Relaxed crystal structures

Hf3B4 (Immm), relaxed in r2SCAN+rVV10:
{"group": "Immm", "cell": {"a": 3.175, "b": 3.485, "c": 14.587}, "sites": [["Hf", "2a", 0, 0, 0], ["Hf", "4j", 0.5, 0, 0.1835], ["B", "4i", 0, 0, 0.4372], ["B", "4j", 0.5, 0, 0.372]]}

Hf11N12 (P-1), relaxed in r2SCAN+rVV10:
{"group": "P-1", "cell": {"a": 6.362, "b": 7.101, "c": 7.118, "alpha": 95.64, "beta": 102.88, "gamma": 116.6}, "sites": [["Hf", "1a", 0, 0, 0], ["Hf", "2i", 0.0073, 0.672, 0.6748], ["Hf", "2i", 0.2512, 0.8355, 0.3189], ["Hf", "2i", 0.2553, 0.1648, 0.6761], ["Hf", "2i", 0.2611, 0.5208, 0.9997], ["Hf", "2i", 0.4981, 0.3262, 0.3247], ["N", "2i", 0.1087, 0.7415, 0.9965], ["N", "2i", 0.1234, 0.4153, 0.6652], ["N", "2i", 0.1266, 0.0844, 0.3368], ["N", "2i", 0.3667, 0.2573, 0.0007], ["N", "2i", 0.3687, 0.9122, 0.6521], ["N", "2i", 0.3756, 0.5836, 0.3355]]}

Hf6N (P-31m), relaxed in r2SCAN+rVV10:
{"group": "P-31m", "cell": {"a": 5.549, "c": 5.107}, "sites": [["Hf", "6k", 0.3274, 0, 0.2539], ["N", "1a", 0, 0, 0]]}

Hf6N5 (C2/m), relaxed in r2SCAN+rVV10:
{"group": "C2/m", "cell": {"a": 5.533, "b": 9.566, "c": 5.525, "beta": 109.67}, "sites": [["Hf", "4i", 0.2459, 0, 0.7533], ["Hf", "8j", 0.2482, 0.1702, 0.2485], ["N", "2a", 0, 0, 0], ["N", "4g", 0, 0.332, 0], ["N", "4h", 0, 0.1643, 0.5]]}
